Relaxed structures: amorphous SiO2/HfO2 with an oxide layer of 50% Al and 50% Pa

Each slab has the added oxide between SiO2 below and HfO2 above. Learned potentials melted, quenched and relaxed it. DFT then relaxed only its middle, for up to 12 steps.

A slab (Al4Hf24O112Pa4Si24), relaxed in r2SCAN:
168
Lattice="10.5 0 0 0 10.5 0 0 0 29" pbc="T T F"
O 6.674 5.241 5.162
O 9.338 4.465 5.302
O 5.724 2.921 5.406
O 8.583 6.984 5.391
O 5.652 0.36 5.535
O 3.814 4.537 5.617
O 0.122 8.522 5.633
O 7.84 9.416 5.63
O 0.932 2.723 5.678
Si 8.158 5.497 5.791
O 5.369 8.294 5.782
O 1.144 0.239 5.876
Si 5.435 4.437 5.861
O 3.397 1.702 5.969
O 3.029 6.829 5.998
Si 9.041 8.372 6.048
Si 5.002 1.686 6.152
Si 6.322 9.556 6.196
Si 0.051 3.935 6.256
Si 1.845 1.586 6.379
O 1.177 5.092 6.478
O 2.973 9.179 6.523
Si 1.333 9.261 6.48
Si 2.759 5.348 6.58
Si 4.019 7.942 6.614
O 5.596 4.886 7.423
O 8.157 5.403 7.419
O 5.412 1.902 7.697
O 9.838 3.473 7.651
O 8.956 8.503 7.669
O 6.14 9.698 7.814
O 1.737 1.59 7.998
O 0.969 8.95 8.037
O 4.577 7.365 8.05
O 3.217 5.222 8.162
Si 8.679 4.283 8.469
Si 4.744 5.787 8.476
O 9.903 0.354 8.731
Si 9.995 9.21 8.682
O 7.448 3.324 8.927
Si 6.191 2.265 9.078
Si 0.825 1.073 9.251
Si 5.792 9.907 9.371
O 4.191 10.103 9.541
O 6.561 0.808 9.749
O 9.28 5.058 9.729
O 5.355 5.98 9.939
O 5.074 2.986 9.999
O 1.664 10.425 10.064
O 9.8 8.729 10.189
O 0.523 2.328 10.265
O 6.173 8.617 10.3
Si 2.998 9.57 10.49
O 2.976 7.917 10.602
Si 6.05 7.117 10.918
Si 8.88 5.692 11.148
O 7.563 6.613 11.106
O 1.583 4.768 11.177
O 2.831 2.429 11.397
Si 1.395 3.182 11.354
Si 4.374 3.005 11.457
O 10.081 6.672 11.615
Si 10.111 8.276 11.693
O 4.225 4.564 11.886
O 3.245 10.046 12.042
Pa 2.968 6.239 12.105
O 8.636 4.544 12.236
O 1.072 8.609 12.291
O 5.28 6.952 12.352
O 5.23 2.176 12.52
O 9.062 8.959 12.716
O 0.646 2.993 12.894
Si 2.202 9.452 13.123
Al 9.786 4.213 13.497
O 2.62 5.396 13.869
O 1.549 0.141 13.979
O 2.924 8.293 13.984
Al 1.536 1.903 14.11
O 10.25 5.754 14.136
Al 4.878 2.336 14.192
Pa 6.501 5.719 14.314
O 7.656 7.456 14.275
Si 8.773 8.629 14.277
O 3.12 2.57 14.388
O 8.673 3.588 14.721
O 5.283 4.025 14.707
O 10.171 8.299 15.093
O 8.284 9.95 15.094
O 4.78 6.439 15.297
O 5.761 1.418 15.352
O 0.275 1.744 15.357
O 5.352 9.174 15.827
Pa 3.325 4.531 15.912
Hf 0.345 6.346 15.881
Hf 3.715 8.094 15.87
Hf 6.67 0.028 16.238
O 0.598 4.368 16.212
O 7.258 5.632 16.186
Hf 9.534 3.058 16.339
O 2.299 6.491 16.274
Pa 0.1 10.268 16.372
O 2.065 9.323 16.669
O 2.674 2.784 16.872
O 8.446 1.349 17.13
O 4.503 4.492 17.643
O 9.776 6.83 17.583
O 9.451 9.371 17.718
O 8.942 4.171 17.911
O 0.506 1.141 17.991
Hf 7.875 6.028 18.034
O 3.924 8.008 17.958
O 6.395 10.471 18.328
O 3.303 0.455 18.393
Al 2.725 9.254 18.431
Hf 2.113 2.155 18.549
O 6.849 7.614 18.657
Hf 8.143 0.911 19.093
O 1.257 3.827 19.186
O 1.291 8.69 19.245
Hf 9.978 8.125 19.347
O 6.82 5.035 19.361
O 6.381 2.186 19.51
Hf 5.18 4.106 19.511
Hf 5.096 7.577 19.539
Hf 4.931 0.739 19.576
Hf 9.96 4.197 19.644
O 9.076 2.435 20.047
O 3.766 2.464 19.959
O 4.165 5.893 20.036
O 9.266 6.126 19.966
O 4.12 9.351 20.076
O 8.825 9.663 20.076
O 5.088 0.722 21.704
O 10.339 0.73 21.708
O 5.082 4.225 21.699
O 10.333 4.239 21.705
O 5.09 7.72 21.707
O 10.341 7.744 21.716
O 2.558 0.728 21.901
O 7.809 0.729 21.904
O 2.553 4.228 21.892
O 7.805 4.234 21.899
O 2.559 7.731 21.904
O 7.811 7.733 21.911
Hf 3.669 2.479 22.181
Hf 8.918 2.483 22.185
Hf 3.673 5.977 22.182
Hf 8.923 5.983 22.195
Hf 3.674 9.478 22.187
Hf 8.927 9.483 22.199
Hf 1.085 0.732 23.293
Hf 6.335 0.726 23.292
Hf 1.085 4.231 23.288
Hf 6.331 4.227 23.287
Hf 1.091 7.733 23.299
Hf 6.336 7.725 23.295
O 2.229 2.482 23.71
O 5.034 2.478 23.657
O 7.476 2.479 23.71
O 10.285 2.49 23.659
O 2.235 5.977 23.71
O 5.038 5.97 23.66
O 7.481 5.976 23.72
O 10.292 5.987 23.668
O 2.234 9.483 23.716
O 5.039 9.474 23.665
O 7.481 9.479 23.721
O 10.291 9.491 23.679

A slab (Al4Hf24O112Pa4Si24), relaxed in r2SCAN:
168
Lattice="10.5 0 0 0 10.5 0 0 0 29" pbc="T T F"
O 9.456 5.36 5.187
O 6.75 5.894 5.209
O 4.896 7.964 5.183
O 4.37 0.25 5.484
O 0.571 7.324 5.483
O 1.628 4.806 5.569
O 4.18 5.397 5.641
O 2.514 9.02 5.585
Si 5.356 6.507 5.802
O 6.089 2.103 5.95
O 3.513 2.834 5.928
Si 0.357 5.767 5.922
Si 4.083 9.208 5.907
O 0.042 10.028 5.937
Si 8.049 5.33 6.014
Si 1.043 8.726 6.144
Si 3.06 4.377 6.242
Si 4.574 1.642 6.301
O 7.927 3.803 6.522
O 8.487 1.21 6.719
Si 7.349 2.369 6.931
Si 9.803 0.37 7.141
O 8.207 6.273 7.334
O 5.62 6.753 7.385
O 0.142 5.611 7.543
O 4.476 9.098 7.488
O 1.114 8.47 7.736
O 0.369 1.413 7.846
O 4.504 1.344 7.906
O 2.906 4.525 7.865
Si 4.758 7.742 8.322
O 9.441 9.755 8.27
Si 9.351 6.058 8.448
O 6.78 2.412 8.467
O 3.315 7.041 8.488
Si 0.017 8.71 8.894
Si 2.923 5.602 9.059
Si 5.467 1.688 9.157
O 9.6 7.437 9.228
Si 0.714 1.697 9.454
O 0.97 3.272 9.592
O 9.404 4.948 9.642
O 5.619 8.139 9.626
O 1.513 5.761 9.819
O 5.859 0.318 9.941
O 2.009 0.861 9.966
O 4.1 5.189 10.074
O 4.661 2.626 10.191
Si 0.404 4.652 10.224
O 0.857 9.073 10.193
O 3.627 9.444 10.439
Si 5.239 9.441 10.525
O 10.112 1.355 10.655
Si 2.129 9.928 10.745
Si 4.317 3.942 11.064
O 0.423 4.638 11.836
O 3.002 3.861 12.012
O 5.593 4.25 11.987
O 5.796 9.201 12.024
Si 10.199 1.715 12.245
O 1.907 9.712 12.317
O 1.107 2.345 12.742
O 8.982 2.604 12.74
Si 1.567 3.914 12.773
O 6.76 6.827 12.963
O 10.147 0.331 13.219
O 9.666 7.535 13.211
Si 5.994 8.227 13.29
Si 5.636 3.857 13.545
Hf 0.714 8.837 13.616
O 5.228 2.316 13.768
O 7.158 4.17 14.089
O 4.607 7.97 14.085
O 1.515 4.64 14.207
Al 8.38 2.953 14.322
Pa 8.278 6.561 14.399
O 7.125 8.823 14.363
O 4.641 4.72 14.461
O 1.8 7.542 14.569
Si 9.789 0.519 14.819
O 8.313 1.187 14.885
O 1.951 9.985 15.062
O 4.918 10.407 15.118
O 9.802 9.453 15.248
Al 4.661 1.671 15.267
O 9.343 3.758 15.521
O 0.278 1.452 15.687
Hf 1.329 5.892 15.784
O 9.878 6.852 15.765
Pa 3.539 8.698 15.762
O 6.683 6.421 15.93
O 3.16 1.886 16.142
Pa 6.877 10.226 16.073
O 6.189 1.797 16.275
Hf 4.976 5.341 16.28
O 3.264 6.356 16.253
Al 1.734 0.593 16.494
Al 10.149 8.44 16.873
O 5.55 8.769 16.968
Hf 10.31 3.033 17.087
O 1.07 4.465 17.181
O 8.392 8.68 17.443
O 3.083 10.052 17.432
O 4.931 3.724 17.521
O 1.046 7.372 17.503
O 0.467 9.959 17.486
O 8.042 0.746 17.69
O 1.409 1.714 18.012
O 8.28 6.033 17.96
O 5.074 6.331 18.098
Hf 6.81 7.315 18.131
Hf 3.408 2.258 18.245
Hf 6.763 2.301 18.349
O 8.807 3.276 18.405
O 5.072 1.049 18.454
O 6.459 9.024 19.406
Hf 1.295 10.397 19.351
Hf 1.349 7.164 19.48
Hf 4.49 9.876 19.489
Pa 8.509 10.023 19.479
O 3.363 3.618 19.591
O 6.562 3.858 19.586
Hf 4.747 4.979 19.586
Hf 8.407 4.986 19.554
O 2.729 8.848 19.643
O 10.44 8.804 19.703
O 3.095 0.899 19.945
O 10.083 0.895 19.985
O 7.052 1.114 20.007
O 10.175 6.103 20.013
O 3.111 6.282 20.019
O 6.784 6.354 20.025
O 1.401 5.032 21.664
O 4.908 5.033 21.666
O 8.402 5.029 21.667
O 1.401 10.282 21.663
O 4.911 10.282 21.665
O 8.402 10.28 21.668
O 1.401 2.305 21.856
O 4.903 2.307 21.858
O 8.4 2.305 21.864
O 1.403 7.556 21.855
O 4.905 7.557 21.859
O 8.403 7.555 21.861
Hf 3.153 1.193 22.147
Hf 3.154 6.443 22.147
Hf 10.152 6.441 22.149
Hf 6.652 1.189 22.152
Hf 10.15 1.19 22.15
Hf 6.654 6.44 22.151
Hf 1.402 3.776 23.245
Hf 4.903 3.776 23.248
Hf 1.404 9.026 23.246
Hf 4.906 9.026 23.248
Hf 8.402 3.776 23.251
Hf 8.405 9.025 23.25
O 3.152 5.069 23.617
O 6.652 5.066 23.624
O 10.151 5.068 23.622
O 3.154 10.319 23.616
O 6.653 10.316 23.626
O 10.153 10.318 23.623
O 3.151 2.629 23.671
O 6.65 2.626 23.678
O 10.153 2.628 23.675
O 3.154 7.879 23.673
O 6.654 7.875 23.677
O 10.156 7.878 23.673

A slab (Al4Hf24O112Pa4Si24), relaxed in r2SCAN:
168
Lattice="10.5 0 0 0 10.5 0 0 0 29" pbc="T T F"
O 3.771 7.743 5.204
O 9.585 5.311 5.308
O 9.465 2.635 5.431
O 9.933 0.17 5.482
O 1.26 6.575 5.481
O 5.697 9.625 5.485
O 1.648 9.165 5.582
O 7.476 1.032 5.845
Si 2.315 7.725 5.901
O 9.752 8.157 5.861
Si 10.224 6.617 6.046
O 6.062 6.858 5.976
Si 5.131 8.196 5.991
Si 9.016 1.282 6.199
O 4.958 1.707 6.182
Si 9.757 3.975 6.236
Si 0.182 9.459 6.198
Si 6.038 0.501 6.308
O 5.662 4.224 6.55
O 0.708 3.971 6.953
Si 4.71 3.021 7.12
O 3.136 3.356 7.148
Si 5.891 5.716 7.15
O 8.655 4.036 7.425
O 2.402 7.455 7.511
O 9.818 6.382 7.617
O 4.741 8.423 7.562
O 9.345 1.273 7.819
O 0.458 9.829 7.774
O 6.136 0.165 7.868
Si 1.774 3.389 8.018
O 4.539 5.926 8.041
O 7.151 5.95 8.139
Si 8.667 5.42 8.258
Si 3.788 7.325 8.318
O 1.317 1.88 8.449
Si 0.189 0.711 8.608
O 5.104 2.772 8.664
O 2.146 4.434 9.207
Si 5.846 10.254 9.45
O 9.157 5.344 9.806
O 3.487 7.576 9.835
O 6.647 8.89 9.862
O 4.302 9.987 10.035
O 10.454 0.497 10.181
Si 5.527 2.582 10.205
O 0.927 6.577 10.241
O 6.224 1.102 10.299
O 8.993 7.932 10.371
O 6.63 3.732 10.454
Si 1.822 5.254 10.557
Si 9.856 6.583 10.671
Si 3.386 8.875 10.784
Si 7.438 7.912 10.918
O 7.098 6.307 11.023
O 1.859 9.397 10.979
O 4.238 2.734 11.219
O 0.821 4.199 11.298
Si 0.982 0.171 11.403
O 2.006 1.43 11.535
Si 7.251 4.741 11.557
O 3.034 5.633 11.582
O 8.632 3.963 12.126
O 3.746 8.205 12.211
O 9.789 6.412 12.261
Si 3.235 2.152 12.384
O 7.16 8.54 12.368
O 0.077 0.252 12.731
Pa 10.473 3.07 12.742
O 6.249 4.735 12.805
Si 3.26 6.743 12.785
O 2.25 3.096 13.331
O 4.139 1.283 13.391
O 1.857 6.838 13.596
Al 0.212 6.278 13.686
O 4.41 6.418 13.887
Si 7.161 8.543 14
O 0.322 4.563 14.187
Al 9.726 0.088 14.303
O 9.388 1.928 14.333
O 8.312 9.597 14.415
O 7.399 6.968 14.534
O 6.63 2.754 14.742
Hf 6.109 4.957 14.679
O 5.729 8.913 14.654
Hf 4.828 1.982 15.148
O 4.349 3.924 15.058
O 10.117 7.087 15.101
Al 4.669 7.646 15.207
Al 8.247 2.798 15.441
O 0.378 9.943 15.457
O 8.048 4.601 15.597
Pa 2.204 4.11 15.829
O 3.135 8.262 15.753
O 2.888 2.018 15.939
O 5.333 6.264 16.207
Hf 8.483 6.549 16.27
Pa 1.178 8.254 16.32
O 0.585 3.291 16.626
O 8.581 1.822 16.891
O 1.561 5.996 16.982
O 5.433 1.939 17.104
O 7.236 7.818 17.267
O 9.779 7.422 17.582
O 3.153 3.787 17.828
O 4.113 10.459 17.85
Hf 3.08 1.622 17.953
O 1.188 0.948 18.078
O 7.811 5.607 18.124
Hf 10.054 2.485 18.243
Hf 5.801 6.505 18.181
Hf 6.928 1.453 18.314
O 1.415 8.323 18.524
O 4.418 7.848 18.581
O 6.978 9.962 18.744
Hf 0.883 6.362 18.908
O 8.142 2.992 18.98
O 10.287 4.426 19.008
Hf 8.271 8.256 19.036
O 5.493 4.797 19.2
O 9.649 9.503 19.496
Pa 4.804 9.613 19.58
Hf 0.878 10.272 19.75
Hf 3.745 4.2 19.77
Hf 8.436 4.788 19.757
O 2.995 2.258 19.889
O 2.6 5.834 19.856
O 6.602 7.338 19.948
O 10.133 1.526 19.98
O 5.966 1.564 19.983
O 9.605 6.707 20.008
O 2.869 10.026 20.146
O 1.046 3.231 21.598
O 4.552 3.23 21.592
O 8.05 3.232 21.595
O 1.051 8.482 21.608
O 4.553 8.483 21.608
O 8.055 8.485 21.609
O 1.051 0.704 21.795
O 4.551 0.703 21.794
O 8.051 0.704 21.802
O 1.053 5.956 21.796
O 4.552 5.957 21.791
O 8.052 5.959 21.797
Hf 2.801 1.821 22.078
Hf 6.301 1.819 22.08
Hf 9.8 1.822 22.084
Hf 2.803 7.073 22.089
Hf 6.302 7.074 22.088
Hf 9.802 7.074 22.09
Hf 1.051 4.485 23.182
Hf 4.551 4.483 23.177
Hf 8.049 4.483 23.18
Hf 1.051 9.738 23.191
Hf 4.551 9.738 23.192
Hf 8.051 9.736 23.195
O 2.802 3.192 23.547
O 6.3 3.189 23.549
O 2.801 0.388 23.613
O 6.298 0.385 23.616
O 9.802 0.387 23.616
O 9.797 3.191 23.555
O 2.803 5.632 23.61
O 6.299 5.631 23.609
O 9.801 5.632 23.61
O 2.801 8.444 23.562
O 6.303 8.441 23.564
O 9.804 8.444 23.565

A slab (Al4Hf24O112Pa4Si24), relaxed in r2SCAN:
168
Lattice="10.5 0 0 0 10.5 0 0 0 29" pbc="T T F"
O 0.125 0.099 5.158
O 0.422 7.996 5.216
O 2.744 9.601 5.365
O 8.546 9.056 5.462
O 8.246 1.367 5.583
Si 1.164 9.407 5.624
O 8.871 6.288 5.725
O 7.656 3.997 5.767
Si 9.131 0.048 5.865
Si 9.46 7.758 5.946
O 4.395 0.877 6.315
O 6.388 6.367 6.302
O 4.925 8.612 6.38
Si 7.702 5.45 6.501
Si 3.871 9.848 6.55
Si 7.792 2.586 6.572
O 3.899 6.18 7.022
O 3.931 3.467 7.126
Si 5.206 7.167 7.063
O 6.352 2.299 7.226
O 1.158 9.436 7.236
Si 4.771 2.083 7.358
O 9.299 10.493 7.494
O 9.624 7.905 7.581
O 8.867 2.793 7.783
Si 3.706 4.853 7.958
Si 10.282 9.322 8.042
O 7.91 5.144 8.107
O 3.472 9.816 8.138
O 5.641 7.363 8.628
O 2.251 5.004 8.657
O 4.45 1.598 8.871
Si 8.786 3.986 8.894
O 4.838 4.879 9.118
O 10.21 4.706 9.323
Si 3.589 0.312 9.411
O 1.162 2.68 9.51
Si 1.237 4.282 9.695
O 10.342 9.163 9.669
Si 5.454 6.236 9.754
O 2.061 0.45 9.955
O 8.078 3.6 10.281
O 6.826 5.861 10.484
Si 1.044 1.52 10.64
O 4.515 10.385 10.654
O 4.434 6.95 10.755
O 9.935 1.319 10.989
O 7.125 0.747 11.065
O 1.838 4.505 11.235
Si 7.448 4.665 11.347
Si 10.157 8.878 11.264
Si 5.806 10.417 11.611
Si 8.602 0.75 11.807
O 9.959 7.357 11.797
O 6.097 8.851 11.869
O 8.89 9.665 11.889
O 1.736 2.044 12.012
O 0.942 9.564 11.999
Si 5.026 7.634 12.098
O 6.463 3.705 12.212
O 8.521 5.269 12.366
Si 2.277 3.495 12.463
O 5.814 6.437 12.834
O 3.742 8.142 12.871
O 5.459 0.709 13.024
Si 9.27 6.544 13.045
O 3.774 3.424 13.134
O 8.311 1.457 13.292
Si 1.175 9.66 13.601
Pa 6.174 2.509 13.842
O 2.444 0.137 13.923
O 1.564 3.923 13.874
O 8.287 7.521 13.925
O 10.234 5.883 14.114
O 1.334 8.186 14.203
Al 2.96 7.653 14.294
O 10.399 10.447 14.307
Al 5.456 6.045 14.419
O 3.705 6.097 14.807
O 5.656 4.376 14.899
Al 0.307 4.55 14.957
O 9.976 3.027 15.343
O 6.01 7.463 15.338
O 4.649 2.057 15.352
Pa 3.319 3.96 15.407
Si 7.701 7.562 15.434
O 3.78 8.714 15.454
Pa 9.356 1.125 15.599
Pa 3.363 0.319 15.771
O 7.42 2.074 15.912
O 1.582 5.136 16.108
O 2.241 2.232 16.197
O 7.933 9.003 16.169
O 7.954 6.183 16.25
O 1.637 9.838 16.432
Al 4.917 8.179 16.654
O 5.262 9.886 17.294
O 0.042 1.183 17.603
O 3.333 4.081 17.79
O 6.011 4.131 17.848
O 3.471 7.543 17.814
O 5.993 7.432 17.89
O 8.088 0.556 17.951
Hf 7.236 2.507 17.97
O 8.56 4.028 17.956
O 0.811 7.402 17.959
O 2.999 0.509 18.134
O 0.761 3.973 18.14
Hf 1.838 5.674 18.205
Hf 7.344 5.753 18.164
Hf 1.94 9.049 18.19
Hf 7.249 9.198 18.198
Hf 1.764 2.261 18.312
O 8.462 7.561 18.301
O 5.627 2.006 19.151
Hf 9.634 0.622 19.436
Hf 4.606 3.997 19.393
O 0.414 9.445 19.431
Hf 4.52 0.342 19.48
Hf 9.821 4.007 19.566
Hf 4.657 7.421 19.551
Hf 9.925 7.546 19.555
O 5.747 5.727 19.729
O 5.766 9.251 19.737
O 0.477 5.766 19.776
O 3.194 5.751 19.837
O 0.442 2.174 19.889
O 8.345 2.32 19.87
O 3.185 2.368 19.907
O 3.179 9.15 19.925
O 8.461 5.685 19.952
O 8.437 9.396 19.959
O 4.307 0.515 21.593
O 9.559 0.516 21.604
O 4.307 4.022 21.598
O 9.559 4.018 21.605
O 4.307 7.514 21.595
O 9.56 7.513 21.604
O 1.78 0.515 21.791
O 7.032 0.516 21.794
O 1.778 4.018 21.785
O 7.033 4.017 21.795
O 1.777 7.512 21.791
O 7.031 7.516 21.797
Hf 2.897 2.267 22.072
Hf 8.149 2.266 22.085
Hf 2.898 5.766 22.077
Hf 8.149 5.768 22.088
Hf 2.895 9.264 22.074
Hf 8.147 9.266 22.087
Hf 0.315 0.514 23.185
Hf 5.558 0.515 23.179
Hf 0.315 4.015 23.186
Hf 5.561 4.016 23.182
Hf 0.313 7.513 23.189
Hf 5.557 7.515 23.183
O 4.265 2.267 23.547
O 4.264 9.267 23.547
O 1.462 2.268 23.602
O 6.706 2.266 23.606
O 9.519 2.266 23.559
O 1.462 5.761 23.609
O 4.263 5.774 23.556
O 6.705 5.764 23.61
O 9.517 5.771 23.565
O 1.463 9.262 23.608
O 6.706 9.266 23.61
O 9.52 9.267 23.558

A slab (Al4Hf24O112Pa4Si24), relaxed in r2SCAN:
168
Lattice="10.5 0 0 0 10.5 0 0 0 29" pbc="T T F"
O 7.008 1.477 5.215
O 7.602 4.289 5.248
O 7.91 9.407 5.3
O 3.692 1.853 5.415
O 3.615 4.779 5.515
O 8.846 6.849 5.473
O 2.352 7.379 5.591
O 5.194 10.15 5.619
O 0.074 8.82 5.823
O 2.514 9.981 5.917
Si 6.789 10.482 5.859
Si 7.038 2.917 5.985
Si 9.007 8.393 6.026
Si 7.943 5.652 6.12
Si 3.836 0.393 6.169
Si 3.943 3.288 6.17
Si 2.973 6.073 6.338
Si 1.629 8.667 6.311
O 6.534 6.389 6.432
O 5.534 3.272 6.525
O 1.665 5.462 7.089
O 8.116 2.613 7.151
O 4.109 6.675 7.344
O 2.869 3.189 7.399
O 8.678 5.124 7.484
O 6.96 10.434 7.48
O 8.649 8.45 7.624
O 0.127 3.354 7.703
O 3.984 0.674 7.774
Si 5.672 6.67 7.764
Si 1.584 4.051 7.867
O 1.655 8.47 7.937
Si 9.042 3.619 7.998
Si 7.398 9.168 8.4
O 6.181 8.06 8.459
O 5.913 5.393 8.732
Si 3.697 0.144 9.264
Si 1.962 9.104 9.372
O 2.036 0.26 9.479
O 1.763 4.283 9.471
O 3.6 8.999 9.523
O 8.868 3.521 9.598
O 7.87 9.502 9.867
O 4.793 0.784 10.207
Si 5.886 5.594 10.399
O 0.884 8.455 10.36
O 9.161 1.142 10.463
Si 9.319 2.701 10.916
Si 1.711 3.75 10.985
O 4.786 4.576 11.012
O 7.357 5.212 10.983
O 8.996 7.29 11.012
O 5.514 7.002 11.069
Si 8.427 10.371 11.065
O 0.401 2.841 11.263
O 2.997 2.819 11.373
Si 10.285 8.142 11.469
Al 5.542 0.822 11.71
Si 8.402 6.034 11.892
O 7.153 0.161 12.006
O 1.748 5.054 11.977
O 9.617 9.596 11.951
Si 4.298 3.491 12.077
O 8.439 2.855 12.235
O 9.732 5.15 12.17
O 5.631 2.51 12.252
O 3.539 8.36 12.595
O 0.515 7.385 12.694
Al 4.978 7.399 12.672
Si 0.575 5.738 12.873
O 4.735 0.199 13.103
O 2.026 10.476 13.129
Al 7.106 2.847 13.331
O 7.829 6.456 13.323
Si 3.461 9.726 13.405
O 3.804 3.892 13.562
O 6.168 8.443 13.563
Pa 0.196 0.355 14.048
O 5 6.189 13.981
O 7.446 1.427 14.31
O 6.553 4.105 14.334
O 0.656 5.458 14.428
Al 6.717 5.82 14.477
Pa 6.802 10.028 14.517
O 9.02 9.698 14.708
O 3.681 9.476 14.991
O 0.662 1.783 15.301
O 0.883 9.417 15.432
Pa 4.13 4.664 15.462
O 4.518 2.594 15.944
O 2.73 6.669 15.936
O 2.143 4.039 16.067
O 6.443 5.984 16.216
O 6.139 0.465 16.416
Hf 0.861 5.848 16.36
O 9.413 6.552 16.401
Hf 2.61 8.634 16.387
O 7.442 8.761 16.622
Hf 9.625 8.876 16.632
Si 5.455 1.836 16.999
Hf 1.177 2.599 17.171
O 0.937 7.827 17.41
O 9.821 3.07 17.541
O 9.72 0.085 17.556
O 2.001 0.67 17.592
Hf 7.632 6.819 17.606
O 6.449 2.889 17.692
O 4.049 8.779 17.699
O 4.206 4.628 17.924
Hf 6.056 9.662 18.14
O 4.689 0.971 18.169
O 1.013 4.754 18.177
O 9.148 7.993 18.484
O 6.118 7.685 18.694
O 7.794 5.083 18.809
Hf 5.879 4.216 19.048
O 2.183 2.701 19.137
O 7.325 0.178 19.177
Hf 9.657 4.295 19.169
Pa 2.974 0.619 19.41
Hf 9.164 0.655 19.383
Hf 0.492 7.839 19.447
Hf 2.926 4.615 19.521
O 2.369 6.563 19.453
Hf 4.043 7.763 19.535
O 2.256 9.13 19.591
O 9.889 2.5 20.037
O 4.812 2.923 20.036
O 4.788 5.845 20.034
O 4.814 9.635 20.013
O 10.277 6.045 20.06
O 10.285 9.685 20.091
O 3.567 0.844 21.672
O 8.817 0.827 21.671
O 3.568 4.338 21.665
O 8.817 4.328 21.666
O 3.567 7.846 21.668
O 8.817 7.831 21.669
O 0.847 0.837 21.867
O 6.097 0.835 21.864
O 0.846 4.335 21.867
O 6.096 4.335 21.861
O 0.845 7.84 21.868
O 6.096 7.838 21.863
Hf 4.985 6.087 22.147
Hf 4.981 2.586 22.15
Hf 10.232 2.584 22.153
Hf 10.234 6.084 22.152
Hf 4.98 9.587 22.154
Hf 10.23 9.587 22.156
Hf 2.317 0.84 23.258
Hf 7.566 0.83 23.256
Hf 2.322 4.338 23.253
Hf 7.569 4.33 23.251
Hf 2.319 7.841 23.255
Hf 7.568 7.831 23.254
O 3.615 2.593 23.627
O 8.861 2.579 23.624
O 3.618 6.09 23.619
O 8.866 6.075 23.624
O 3.613 9.591 23.629
O 8.861 9.576 23.63
O 1.172 2.59 23.683
O 6.42 2.583 23.678
O 1.177 6.089 23.678
O 6.424 6.084 23.675
O 1.17 9.592 23.684
O 6.419 9.583 23.682
